Relaxed structures from a DFT study of (benzene)(1,3-cyclohexadiene)ruthenium adsorbed on TiN(111), with a full layer of NH in the places of the next N

They can include metastable forms and reference structures, such as a clean host or a free molecule. Learned potentials proposed many of the starting structures, and made any amorphous part.

A slab (C12H26N48O12RuTi48), relaxed in r2SCAN+rVV10 with the first 48 atoms held:
147
Lattice="10.3475 0 0 -5.1737 8.9612 0 0 0 31" pbc="T T F"
O 1.725 0 5
O 6.898 0 5
O -0.862 1.494 5
O 4.311 1.494 5
O 1.725 2.987 5
O 6.898 2.987 5
O -0.862 4.481 5
O 4.311 4.481 5
O -3.449 5.974 5
O 1.725 5.974 5
O -0.862 7.468 5
O 4.311 7.468 5
Ti 3.449 0 5.95
Ti 8.623 0 5.95
Ti 0.862 1.494 5.95
Ti 6.036 1.494 5.95
Ti -1.725 2.987 5.95
Ti 3.449 2.987 5.95
Ti 0.862 4.481 5.95
Ti 6.036 4.481 5.95
Ti -1.725 5.974 5.95
Ti 3.449 5.974 5.95
Ti -4.311 7.468 5.95
Ti 0.862 7.468 5.95
N 0 0 7.17
N 5.174 0 7.17
N 2.587 1.494 7.17
N 7.761 1.494 7.17
N 0 2.987 7.17
N 5.174 2.987 7.17
N -2.587 4.481 7.17
N 2.587 4.481 7.17
N 0 5.974 7.17
N 5.174 5.974 7.17
N -2.587 7.468 7.17
N 2.587 7.468 7.17
Ti 1.725 0 8.389
Ti 6.898 0 8.389
Ti -0.862 1.494 8.389
Ti 4.311 1.494 8.389
Ti 1.725 2.987 8.389
Ti 6.898 2.987 8.389
Ti -0.862 4.481 8.389
Ti 4.311 4.481 8.389
Ti -3.449 5.974 8.389
Ti 1.725 5.974 8.389
Ti -0.862 7.468 8.389
Ti 4.311 7.468 8.389
N 3.449 0.001 9.61
N 8.623 0 9.612
N 0.862 1.493 9.61
N 6.037 1.494 9.61
N -1.726 2.987 9.61
N 3.449 2.988 9.61
N 0.862 4.481 9.609
N 6.036 4.482 9.611
N -1.725 5.974 9.61
N 3.45 5.975 9.612
N -4.312 7.468 9.612
N 0.864 7.468 9.61
Ti 0.001 0.001 10.839
Ti 2.585 1.493 10.832
Ti 7.761 1.496 10.835
Ti -0.002 2.989 10.832
Ti 5.173 2.988 10.835
Ti -2.585 4.482 10.837
Ti 2.587 4.481 10.833
Ti 0.001 5.976 10.831
Ti 5.174 5.977 10.842
Ti -2.586 7.47 10.835
Ti 2.587 7.47 10.838
Ti 0.003 8.96 10.831
N 4.311 1.494 12.046
N 1.724 2.987 12.046
N -0.863 4.48 12.049
N -0.86 7.469 12.048
N 1.724 0 12.053
N 6.899 0 12.052
N -0.864 1.495 12.052
N 6.899 2.988 12.053
N 4.31 4.481 12.053
N -3.45 5.976 12.054
N 1.725 5.976 12.05
N 4.312 7.468 12.059
Ti 3.451 0.013 13.275
Ti 0.867 1.502 13.279
Ti 6.04 1.494 13.278
Ti -1.722 2.986 13.292
Ti 3.45 2.996 13.283
Ti 0.856 4.486 13.272
Ti 6.04 4.479 13.29
Ti -1.725 5.978 13.276
Ti 3.45 5.975 13.293
Ti -4.306 7.474 13.298
Ti 0.858 7.471 13.286
Ti 3.452 8.959 13.288
N 5.173 2.982 14.344
N 0.001 0.005 14.359
N 5.171 0.002 14.356
N 2.589 1.499 14.354
N 7.761 1.492 14.359
N 0.002 2.989 14.357
N -2.586 4.481 14.357
N 2.581 4.48 14.352
N -0.003 5.975 14.356
N 5.176 5.972 14.354
N -2.581 7.47 14.355
N 2.584 7.466 14.36
H 5.168 0.01 15.371
H -0.019 0.087 15.37
H 2.585 1.493 15.369
H 7.741 1.483 15.374
H 5.128 2.929 15.356
H 0.005 2.985 15.372
H 2.495 4.442 15.362
H -2.576 4.516 15.372
H 5.186 5.937 15.368
H 0.002 5.95 15.371
H 2.558 7.438 15.374
H -2.461 7.491 15.361
H 4.215 4.582 16.41
H -4.203 7.43 16.377
H 6.452 3.571 16.96
C 4.386 4.268 17.436
H 3.939 7.848 17.439
C 6.053 7.38 17.455
H 2.867 2.756 17.663
C 5.689 3.734 17.715
H -2.225 6.804 17.779
H 2.325 4.392 17.99
C 3.165 3.704 18.134
C 4.797 7.624 18.064
C -3.179 7.015 18.25
Ru 5.504 5.609 18.707
C 5.954 3.566 19.104
H 6.933 3.273 19.468
C 4.641 7.509 19.462
C 3.453 3.51 19.628
C -3.308 6.947 19.659
H 3.318 2.459 19.919
H 3.677 7.666 19.925
C 4.866 3.956 19.951
H 2.75 4.087 20.234
H -2.463 6.664 20.273
C 5.774 7.152 20.252
H 5.092 4.024 21.013
H 5.657 7.013 21.32

A slab (C12H26N48O12RuTi48), relaxed in r2SCAN+rVV10 with the first 48 atoms held:
147
Lattice="10.3475 0 0 -5.1737 8.9612 0 0 0 31" pbc="T T F"
O 1.725 0 5
O 6.898 0 5
O -0.862 1.494 5
O 4.311 1.494 5
O 1.725 2.987 5
O 6.898 2.987 5
O -0.862 4.481 5
O 4.311 4.481 5
O -3.449 5.974 5
O 1.725 5.974 5
O -0.862 7.468 5
O 4.311 7.468 5
Ti 3.449 0 5.95
Ti 8.623 0 5.95
Ti 0.862 1.494 5.95
Ti 6.036 1.494 5.95
Ti -1.725 2.987 5.95
Ti 3.449 2.987 5.95
Ti 0.862 4.481 5.95
Ti 6.036 4.481 5.95
Ti -1.725 5.974 5.95
Ti 3.449 5.974 5.95
Ti -4.311 7.468 5.95
Ti 0.862 7.468 5.95
N 0 0 7.17
N 5.174 0 7.17
N 2.587 1.494 7.17
N 7.761 1.494 7.17
N 0 2.987 7.17
N 5.174 2.987 7.17
N -2.587 4.481 7.17
N 2.587 4.481 7.17
N 0 5.974 7.17
N 5.174 5.974 7.17
N -2.587 7.468 7.17
N 2.587 7.468 7.17
Ti 1.725 0 8.389
Ti 6.898 0 8.389
Ti -0.862 1.494 8.389
Ti 4.311 1.494 8.389
Ti 1.725 2.987 8.389
Ti 6.898 2.987 8.389
Ti -0.862 4.481 8.389
Ti 4.311 4.481 8.389
Ti -3.449 5.974 8.389
Ti 1.725 5.974 8.389
Ti -0.862 7.468 8.389
Ti 4.311 7.468 8.389
N 3.45 -0.001 9.613
N 8.623 -0.001 9.61
N 0.863 1.493 9.61
N 6.036 1.493 9.611
N -1.725 2.988 9.609
N 3.45 2.987 9.61
N 0.862 4.482 9.609
N 6.036 4.481 9.61
N -1.725 5.976 9.613
N 3.449 5.976 9.61
N -4.31 7.468 9.612
N 0.861 7.468 9.612
Ti -0.001 0.002 10.835
Ti 5.173 0.001 10.841
Ti 2.588 1.496 10.835
Ti 7.763 1.494 10.831
Ti 0 2.989 10.827
Ti 5.173 2.986 10.834
Ti -2.588 4.481 10.835
Ti 2.584 4.482 10.828
Ti 0.001 5.976 10.837
Ti 5.175 5.975 10.837
Ti -2.585 7.469 10.845
Ti 2.588 7.47 10.834
N 9.484 1.493 12.047
N 1.725 2.99 12.044
N 6.898 2.988 12.047
N -0.863 4.482 12.048
N 4.312 4.481 12.047
N 1.726 0 12.054
N 4.31 1.493 12.054
N -3.448 5.974 12.057
N 1.724 5.976 12.05
N -0.863 7.469 12.062
N 4.312 7.47 12.052
N 1.726 8.96 12.052
Ti 3.451 0.012 13.304
Ti 8.618 0 13.289
Ti 0.863 1.495 13.267
Ti 6.043 1.504 13.278
Ti -1.716 2.985 13.272
Ti 3.46 2.995 13.277
Ti 0.867 4.475 13.275
Ti 6.044 4.49 13.288
Ti -1.725 5.98 13.297
Ti 3.445 5.976 13.277
Ti 0.857 7.469 13.294
Ti 6.031 7.473 13.293
N 5.166 5.973 14.347
N -0.002 0.003 14.355
N 5.178 0.005 14.359
N 2.584 1.502 14.355
N 7.762 1.496 14.356
N 0.003 2.986 14.353
N 5.178 2.992 14.355
N -2.583 4.476 14.354
N 2.587 4.479 14.355
N 0.001 5.968 14.358
N -2.591 7.472 14.36
N 2.584 7.466 14.36
H 0.011 0.044 15.368
H 5.255 0.039 15.369
H 7.755 1.496 15.371
H 2.492 1.625 15.357
H -0.015 2.97 15.368
H 5.179 2.984 15.37
H 7.788 4.382 15.364
H 2.591 4.481 15.37
H 0.021 5.86 15.366
H 5.126 5.935 15.36
H 2.591 7.448 15.375
H -2.617 7.481 15.375
H -3.391 5.905 16.381
H 3.365 0.282 16.494
H -0.487 7.199 16.849
H 5.201 7.58 17.044
C 6.637 5.915 17.42
C -1.632 8.9 17.506
H 5.784 3.948 17.633
C -0.87 7.729 17.714
C 5.668 6.915 17.765
H 7.52 4.019 17.873
C 6.587 4.552 18.081
H 2.312 1.459 18.454
C 2.936 0.587 18.612
Ru -2.832 7.412 18.7
C -0.649 7.222 19.021
H -0.07 6.322 19.175
C 5.468 7.059 19.167
C 6.379 4.707 19.593
H 4.844 7.845 19.578
C 3.189 0.123 19.928
H 5.477 4.172 19.921
C 6.273 6.175 19.958
H 7.213 4.264 20.142
C -1.215 7.915 20.122
H 2.734 0.617 20.777
H 6.298 6.38 21.027
H -1.093 7.518 21.122

A slab (C12H26N48O12RuTi48), relaxed in r2SCAN+rVV10 with the first 48 atoms held:
147
Lattice="10.3475 0 0 -5.1737 8.9612 0 0 0 31" pbc="T T F"
O 1.725 0 5
O 6.898 0 5
O -0.862 1.494 5
O 4.311 1.494 5
O 1.725 2.987 5
O 6.898 2.987 5
O -0.862 4.481 5
O 4.311 4.481 5
O -3.449 5.974 5
O 1.725 5.974 5
O -0.862 7.468 5
O 4.311 7.468 5
Ti 3.449 0 5.95
Ti 8.623 0 5.95
Ti 0.862 1.494 5.95
Ti 6.036 1.494 5.95
Ti -1.725 2.987 5.95
Ti 3.449 2.987 5.95
Ti 0.862 4.481 5.95
Ti 6.036 4.481 5.95
Ti -1.725 5.974 5.95
Ti 3.449 5.974 5.95
Ti -4.311 7.468 5.95
Ti 0.862 7.468 5.95
N 0 0 7.17
N 5.174 0 7.17
N 2.587 1.494 7.17
N 7.761 1.494 7.17
N 0 2.987 7.17
N 5.174 2.987 7.17
N -2.587 4.481 7.17
N 2.587 4.481 7.17
N 0 5.974 7.17
N 5.174 5.974 7.17
N -2.587 7.468 7.17
N 2.587 7.468 7.17
Ti 1.725 0 8.389
Ti 6.898 0 8.389
Ti -0.862 1.494 8.389
Ti 4.311 1.494 8.389
Ti 1.725 2.987 8.389
Ti 6.898 2.987 8.389
Ti -0.862 4.481 8.389
Ti 4.311 4.481 8.389
Ti -3.449 5.974 8.389
Ti 1.725 5.974 8.389
Ti -0.862 7.468 8.389
Ti 4.311 7.468 8.389
N 3.449 0 9.612
N 8.624 0 9.61
N 0.863 1.493 9.611
N 6.036 1.493 9.61
N -1.724 2.987 9.61
N 3.449 2.987 9.61
N 0.861 4.481 9.61
N 6.037 4.481 9.61
N -1.725 5.975 9.612
N 3.449 5.975 9.609
N -4.31 7.469 9.612
N 0.861 7.468 9.611
Ti 0 0.004 10.838
Ti 5.174 0.002 10.838
Ti 2.588 1.494 10.837
Ti 7.763 1.493 10.832
Ti 0.001 2.989 10.833
Ti 5.176 2.986 10.831
Ti -2.587 4.482 10.835
Ti 2.584 4.483 10.829
Ti 0 5.975 10.837
Ti 5.175 5.974 10.833
Ti -2.585 7.47 10.844
Ti 2.588 7.469 10.832
N 1.723 2.989 12.049
N 6.898 2.987 12.048
N 4.312 4.481 12.043
N 1.723 5.974 12.049
N 4.311 7.47 12.049
N 1.726 0.001 12.058
N 6.9 0 12.05
N -0.861 1.493 12.052
N 4.312 1.492 12.053
N -0.862 4.482 12.052
N -3.448 5.974 12.055
N -0.863 7.469 12.058
Ti 3.452 0.007 13.302
Ti 8.619 0.001 13.288
Ti 0.866 1.494 13.289
Ti 6.038 1.504 13.282
Ti -1.718 2.984 13.274
Ti 3.457 2.998 13.269
Ti 0.867 4.481 13.287
Ti 6.042 4.487 13.284
Ti -1.722 5.976 13.296
Ti 3.445 5.98 13.273
Ti -4.312 7.469 13.289
Ti 0.859 7.47 13.281
N 5.167 5.971 14.339
N 5.177 0.004 14.362
N 2.588 1.502 14.352
N 7.76 1.495 14.357
N 0.002 2.986 14.36
N 5.175 2.993 14.354
N -2.585 4.476 14.355
N 2.591 4.481 14.354
N 0.001 5.972 14.36
N -2.589 7.467 14.361
N 2.586 7.467 14.357
N 5.172 8.96 14.358
H 5.088 5.923 15.348
H 5.272 0.001 15.371
H 7.757 1.489 15.372
H 2.611 1.626 15.357
H -0.019 3 15.374
H 5.169 2.995 15.37
H 7.779 4.388 15.366
H 2.597 4.481 15.369
H -0.002 5.964 15.374
H 2.58 7.438 15.372
H -2.628 7.46 15.376
H 5.162 8.937 15.372
H 3.463 0.084 16.491
H 6.846 5.863 16.482
H 4.839 7.349 16.824
H 1.229 1.089 16.917
C 3.097 0.167 17.508
C 6.407 6.024 17.461
C 5.237 6.823 17.691
C 1.829 0.745 17.753
H 3.588 5.556 18.249
H -0.381 8.108 18.402
H -2.369 5.038 18.639
C -1.332 8.594 18.585
C 7.031 5.565 18.657
C 4.192 6.364 18.688
Ru -3.378 7.693 18.652
H 3.501 7.188 18.887
C 1.326 0.862 19.082
H 0.355 1.303 19.26
C 6.375 5.997 19.855
C -1.843 8.675 19.904
C 4.868 5.897 19.983
C 2.082 0.349 20.152
H 4.579 4.865 20.226
H -1.295 8.232 20.725
H 6.922 5.837 20.783
H 4.543 6.512 20.827
H 1.686 0.382 21.159

A slab (C12H26N48O12RuTi48), relaxed in r2SCAN+rVV10 with the first 48 atoms held:
147
Lattice="10.3475 0 0 -5.1737 8.9612 0 0 0 31" pbc="T T F"
O 1.725 0 5
O 6.898 0 5
O -0.862 1.494 5
O 4.311 1.494 5
O 1.725 2.987 5
O 6.898 2.987 5
O -0.862 4.481 5
O 4.311 4.481 5
O -3.449 5.974 5
O 1.725 5.974 5
O -0.862 7.468 5
O 4.311 7.468 5
Ti 3.449 0 5.95
Ti 8.623 0 5.95
Ti 0.862 1.494 5.95
Ti 6.036 1.494 5.95
Ti -1.725 2.987 5.95
Ti 3.449 2.987 5.95
Ti 0.862 4.481 5.95
Ti 6.036 4.481 5.95
Ti -1.725 5.974 5.95
Ti 3.449 5.974 5.95
Ti -4.311 7.468 5.95
Ti 0.862 7.468 5.95
N 0 0 7.17
N 5.174 0 7.17
N 2.587 1.494 7.17
N 7.761 1.494 7.17
N 0 2.987 7.17
N 5.174 2.987 7.17
N -2.587 4.481 7.17
N 2.587 4.481 7.17
N 0 5.974 7.17
N 5.174 5.974 7.17
N -2.587 7.468 7.17
N 2.587 7.468 7.17
Ti 1.725 0 8.389
Ti 6.898 0 8.389
Ti -0.862 1.494 8.389
Ti 4.311 1.494 8.389
Ti 1.725 2.987 8.389
Ti 6.898 2.987 8.389
Ti -0.862 4.481 8.389
Ti 4.311 4.481 8.389
Ti -3.449 5.974 8.389
Ti 1.725 5.974 8.389
Ti -0.862 7.468 8.389
Ti 4.311 7.468 8.389
N 3.448 0.001 9.61
N 8.624 0 9.612
N 0.862 1.494 9.612
N 6.037 1.494 9.609
N -1.723 2.987 9.611
N 3.448 2.988 9.61
N 0.862 4.48 9.611
N 6.036 4.481 9.61
N -1.725 5.974 9.609
N 3.449 5.975 9.611
N -4.312 7.469 9.612
N 0.863 7.468 9.609
Ti 0 0.003 10.845
Ti 5.175 0.002 10.827
Ti 2.589 1.495 10.838
Ti 7.762 1.496 10.836
Ti -0.001 2.986 10.842
Ti 5.174 2.988 10.829
Ti -2.586 4.483 10.832
Ti 2.588 4.482 10.836
Ti 0 5.977 10.831
Ti 5.174 5.974 10.835
Ti -2.585 7.468 10.832
Ti 2.585 7.466 10.836
N 6.898 0 12.047
N 4.311 1.495 12.046
N 6.899 2.989 12.048
N -0.863 4.481 12.05
N -3.448 5.975 12.049
N -0.861 7.468 12.046
N 1.724 0.001 12.054
N -0.862 1.495 12.062
N 1.725 2.986 12.055
N 4.311 4.482 12.051
N 1.726 5.976 12.052
N 4.311 7.467 12.055
Ti 3.448 0 13.273
Ti 8.626 0.008 13.291
Ti 0.866 1.5 13.306
Ti 6.024 1.494 13.268
Ti -1.723 2.986 13.294
Ti 3.449 2.997 13.285
Ti 0.87 4.492 13.275
Ti 6.039 4.479 13.278
Ti -1.72 5.968 13.28
Ti 3.455 5.987 13.295
Ti -4.303 7.467 13.287
Ti 0.86 7.473 13.281
N 5.172 0.002 14.354
N 2.591 1.495 14.358
N 7.751 1.492 14.354
N 0.003 2.995 14.358
N 5.174 2.985 14.354
N -2.587 4.479 14.359
N 2.588 4.485 14.358
N -0.001 5.975 14.355
N 5.177 5.971 14.35
N -2.581 7.466 14.351
N 2.585 7.473 14.359
N -5.171 8.958 14.357
H 2.654 1.453 15.369
H 7.586 1.49 15.354
H 5.169 2.99 15.369
H 0.02 3.093 15.367
H 2.586 4.481 15.373
H 7.749 4.483 15.375
H 5.207 5.925 15.363
H -0.007 5.968 15.37
H -2.514 7.439 15.363
H 2.544 7.506 15.373
H -0.019 8.948 15.369
H 5.163 8.899 15.37
H 9.3 1.516 16.32
H -4.184 7.5 16.491
H 3.809 6.736 16.938
H 1.289 1.739 17.082
C -0.835 1.514 17.382
C 5.907 7.232 17.513
C 4.542 6.846 17.732
C 0.502 1.646 17.821
H -3.128 5.561 17.871
H 7.46 1.145 17.994
H -2.406 7.131 18.164
C 8.481 1.288 18.329
C -3.329 6.558 18.291
Ru 4.875 8.721 18.684
C 4.188 6.75 19.107
C 0.826 1.598 19.2
H 3.166 6.57 19.424
H 1.851 1.686 19.531
C 8.779 1.297 19.715
C -3.706 6.462 19.774
C 5.264 7.056 20.003
C -0.227 1.42 20.139
H 6.661 5.418 20.117
H 7.996 1.131 20.443
H -2.981 6.999 20.391
H 4.991 7.184 21.049
H 0.006 1.337 21.193

A slab (C12H26N48O12RuTi48), relaxed in rev-vdW-DF2 with the first 48 atoms held:
147
Lattice="10.362 0 0 -5.181 8.9737 0 0 0 31.0434" pbc="T T F"
O 1.727 0 5.007
O 6.908 0 5.007
O -0.863 1.496 5.007
O 4.317 1.496 5.007
O 1.727 2.991 5.007
O 6.908 2.991 5.007
O -0.863 4.487 5.007
O 4.317 4.487 5.007
O -3.454 5.982 5.007
O 1.727 5.982 5.007
O -0.863 7.479 5.007
O 4.317 7.479 5.007
Ti 3.454 0 5.958
Ti 8.635 0 5.958
Ti 0.863 1.496 5.958
Ti 6.045 1.496 5.958
Ti -1.727 2.991 5.958
Ti 3.454 2.991 5.958
Ti 0.863 4.487 5.958
Ti 6.045 4.487 5.958
Ti -1.727 5.982 5.958
Ti 3.454 5.982 5.958
Ti -4.317 7.479 5.958
Ti 0.863 7.479 5.958
N 0 0 7.18
N 5.181 0 7.18
N 2.591 1.496 7.18
N 7.772 1.496 7.18
N 0 2.991 7.18
N 5.181 2.991 7.18
N -2.591 4.487 7.18
N 2.591 4.487 7.18
N 0 5.982 7.18
N 5.181 5.982 7.18
N -2.591 7.479 7.18
N 2.591 7.479 7.18
Ti 1.727 0 8.401
Ti 6.908 0 8.401
Ti -0.863 1.496 8.401
Ti 4.317 1.496 8.401
Ti 1.727 2.991 8.401
Ti 6.908 2.991 8.401
Ti -0.863 4.487 8.401
Ti 4.317 4.487 8.401
Ti -3.454 5.982 8.401
Ti 1.727 5.982 8.401
Ti -0.863 7.479 8.401
Ti 4.317 7.479 8.401
N 3.455 0 9.626
N 8.635 0 9.623
N 0.865 1.495 9.623
N 6.044 1.495 9.624
N -1.727 2.992 9.622
N 3.455 2.991 9.623
N 0.863 4.488 9.623
N 6.045 4.488 9.624
N -1.727 5.984 9.625
N 3.454 5.983 9.623
N -4.316 7.478 9.625
N 0.863 7.479 9.625
Ti 0 0.003 10.848
Ti 7.775 1.496 10.847
Ti 0.001 2.992 10.844
Ti 5.181 2.992 10.849
Ti 2.59 4.488 10.846
Ti 2.593 7.48 10.849
Ti 5.181 0 10.856
Ti 2.591 1.5 10.851
Ti -2.59 4.487 10.852
Ti 0.002 5.985 10.853
Ti 5.182 5.984 10.852
Ti -2.588 7.479 10.86
N 1.728 0.001 12.068
N -0.863 1.495 12.064
N 4.317 1.496 12.069
N 1.729 2.991 12.063
N 6.909 2.993 12.064
N -0.864 4.488 12.064
N 4.318 4.487 12.065
N -3.452 5.982 12.073
N 1.727 5.984 12.065
N -0.862 7.478 12.078
N 4.317 7.48 12.066
N 1.728 8.973 12.067
Ti 3.459 0.009 13.312
Ti 8.631 0 13.301
Ti 0.865 1.494 13.29
Ti 6.053 1.508 13.29
Ti -1.719 2.989 13.289
Ti 3.463 2.996 13.299
Ti 0.868 4.478 13.285
Ti 6.051 4.496 13.305
Ti -1.726 5.988 13.316
Ti 3.447 5.983 13.292
Ti 0.86 7.48 13.31
Ti 6.039 7.481 13.302
N 0 0 14.382
N 5.186 0.007 14.381
N 2.591 1.498 14.384
N 7.773 1.498 14.381
N 0.002 2.99 14.379
N 5.185 2.994 14.383
N -2.586 4.483 14.38
N 2.589 4.486 14.381
N 0.002 5.975 14.384
N 5.173 5.984 14.373
N -2.595 7.483 14.384
N 2.588 7.477 14.386
H -0.01 0.016 15.406
H 5.254 0.073 15.4
H 2.537 1.539 15.405
H 7.769 1.495 15.406
H -0.004 2.971 15.403
H 5.194 2.993 15.407
H 7.811 4.402 15.399
H 2.592 4.483 15.405
H 0.062 5.849 15.397
H 5.124 5.969 15.395
H -2.641 7.514 15.406
H 2.594 7.464 15.411
H 6.907 5.886 16.438
H -0.704 7.347 16.499
H 3.451 0.555 17.119
H 5.409 7.713 17.348
C 6.639 5.847 17.498
H 5.554 3.98 17.623
C -0.827 7.599 17.555
H 7.309 3.818 17.745
C -1.421 8.838 17.906
C 5.831 6.932 17.986
C 6.46 4.448 18.061
H 0.053 5.727 18.287
C -0.409 6.676 18.565
Ru -2.575 7.122 18.83
C 3.492 0.155 19.27
C 5.734 6.983 19.411
H 2.988 1.082 19.546
C 6.364 4.501 19.595
H 5.417 4.048 19.949
C -0.639 6.992 19.924
H 5.233 7.805 19.927
H 7.174 3.911 20.054
C 6.464 5.939 20.078
C -1.288 8.21 20.28
H -0.372 6.275 20.702
H 6.58 6.051 21.162
H -1.51 8.421 21.327

A slab (C12H26N48O12RuTi48), relaxed in vdW-DF2 with the first 48 atoms held:
147
Lattice="10.6041 0 0 -5.3021 9.1834 0 0 0 31.7688" pbc="T T F"
O 1.768 0 5.124
O 7.069 0 5.124
O -0.883 1.531 5.124
O 4.418 1.531 5.124
O 1.768 3.061 5.124
O 7.069 3.061 5.124
O -0.883 4.592 5.124
O 4.418 4.592 5.124
O -3.535 6.122 5.124
O 1.768 6.122 5.124
O -0.883 7.653 5.124
O 4.418 7.653 5.124
Ti 3.534 0 6.098
Ti 8.837 0 6.098
Ti 0.883 1.531 6.098
Ti 6.186 1.531 6.098
Ti -1.768 3.061 6.098
Ti 3.534 3.061 6.098
Ti 0.883 4.592 6.098
Ti 6.186 4.592 6.098
Ti -1.768 6.122 6.098
Ti 3.534 6.122 6.098
Ti -4.418 7.653 6.098
Ti 0.883 7.653 6.098
N 0 0 7.348
N 5.302 0 7.348
N 2.651 1.531 7.348
N 7.953 1.531 7.348
N 0 3.061 7.348
N 5.302 3.061 7.348
N -2.651 4.592 7.348
N 2.651 4.592 7.348
N 0 6.122 7.348
N 5.302 6.122 7.348
N -2.651 7.653 7.348
N 2.651 7.653 7.348
Ti 1.768 0 8.597
Ti 7.069 0 8.597
Ti -0.883 1.531 8.597
Ti 4.418 1.531 8.597
Ti 1.768 3.061 8.597
Ti 7.069 3.061 8.597
Ti -0.883 4.592 8.597
Ti 4.418 4.592 8.597
Ti -3.535 6.122 8.597
Ti 1.768 6.122 8.597
Ti -0.883 7.653 8.597
Ti 4.418 7.653 8.597
N 3.535 0 9.849
N 8.837 0 9.847
N 0.884 1.531 9.847
N 6.186 1.531 9.848
N -1.767 3.062 9.846
N 3.535 3.062 9.847
N 0.883 4.593 9.847
N 6.186 4.593 9.847
N -1.768 6.124 9.849
N 3.535 6.123 9.847
N -4.418 7.653 9.848
N 0.883 7.654 9.848
Ti -0.001 0.003 11.102
Ti 5.302 0.002 11.107
Ti 2.652 1.534 11.104
Ti 7.956 1.531 11.1
Ti 0 3.064 11.097
Ti 5.301 3.061 11.102
Ti -2.651 4.592 11.103
Ti 2.649 4.593 11.099
Ti 0.002 6.124 11.105
Ti 5.303 6.123 11.104
Ti -2.649 7.655 11.11
Ti 2.652 7.655 11.102
N 1.768 0.001 12.347
N 7.071 0 12.346
N -0.884 1.531 12.344
N 4.418 1.531 12.349
N 1.767 3.063 12.343
N 7.069 3.062 12.343
N -0.883 4.592 12.344
N 4.418 4.591 12.343
N -3.534 6.122 12.349
N 1.767 6.123 12.345
N 4.418 7.655 12.346
N -0.883 7.654 12.352
Ti 3.538 0.009 13.626
Ti 8.833 0 13.619
Ti 0.885 1.531 13.604
Ti 6.191 1.54 13.609
Ti -1.761 3.06 13.607
Ti 3.543 3.068 13.614
Ti 0.886 4.588 13.611
Ti 6.192 4.6 13.618
Ti -1.767 6.127 13.622
Ti 3.53 6.124 13.607
Ti -4.421 7.657 13.62
Ti 0.88 7.654 13.618
N -0.001 0.001 14.696
N 5.306 0.003 14.695
N 2.649 1.535 14.695
N 7.954 1.532 14.696
N 0.001 3.06 14.694
N 5.305 3.065 14.697
N -2.648 4.588 14.693
N 2.651 4.592 14.695
N 0 6.119 14.697
N 5.295 6.122 14.684
N -2.653 7.656 14.695
N 2.649 7.652 14.698
H 0.003 0.022 15.715
H 5.366 0.026 15.712
H 7.95 1.534 15.716
H 2.596 1.589 15.712
H -0.007 3.05 15.714
H 5.311 3.065 15.717
H 7.974 4.537 15.71
H 2.653 4.595 15.715
H 0.008 6.071 15.716
H 5.259 6.098 15.701
H 2.653 7.64 15.717
H -2.666 7.666 15.714
H 7.081 6.074 16.898
H 3.586 0.31 17.073
H -0.456 7.383 17.459
H 5.343 7.796 17.535
C 6.736 6.095 17.926
H 5.858 4.125 18.145
C -1.577 9.131 18.083
C 5.781 7.121 18.263
C -0.857 7.926 18.306
H 7.592 4.181 18.424
C 6.659 4.726 18.605
H 2.569 1.541 19.012
C 3.138 0.635 19.181
Ru -2.937 7.616 19.252
C -0.669 7.421 19.627
C 5.545 7.272 19.666
H -0.109 6.513 19.794
C 6.41 4.891 20.13
H 4.923 8.07 20.054
H 5.493 4.363 20.43
C 3.334 0.153 20.507
C 6.301 6.373 20.499
H 7.226 4.439 20.702
C -1.242 8.133 20.721
H 2.897 0.676 21.346
H 6.29 6.579 21.567
H -1.136 7.745 21.725
